Relaxed surfaces of Ba2Ni2Cu (P63mc)

Miller indices refer to the conventional cell with roughly a = 4.2 Å, c = 18.5 Å. A slab's termination, or an adsorbate's site, needn't be the most stable one. Unless it was free, the lattice is the bulk crystal's, which may come from another functional.

A (0001) slab (4 Ba, 2 Cu and 4 Ni atoms), relaxed in r2SCAN with the first 2 atoms held:
10
Lattice="4.2169 0 0 -2.1085 3.652 0 0 0 30.0173" pbc="T T F"
Ba 0 0 12.867
Ba 0 2.435 17.151
Ba 2.108 1.217 7.935
Ni 0 0 10.106
Cu 0 2.435 10.375
Ni 2.108 1.217 10.65
Ni 0 0 19.364
Cu 2.108 1.217 19.644
Ni 0 2.435 19.916
Ba 0 0 22.084
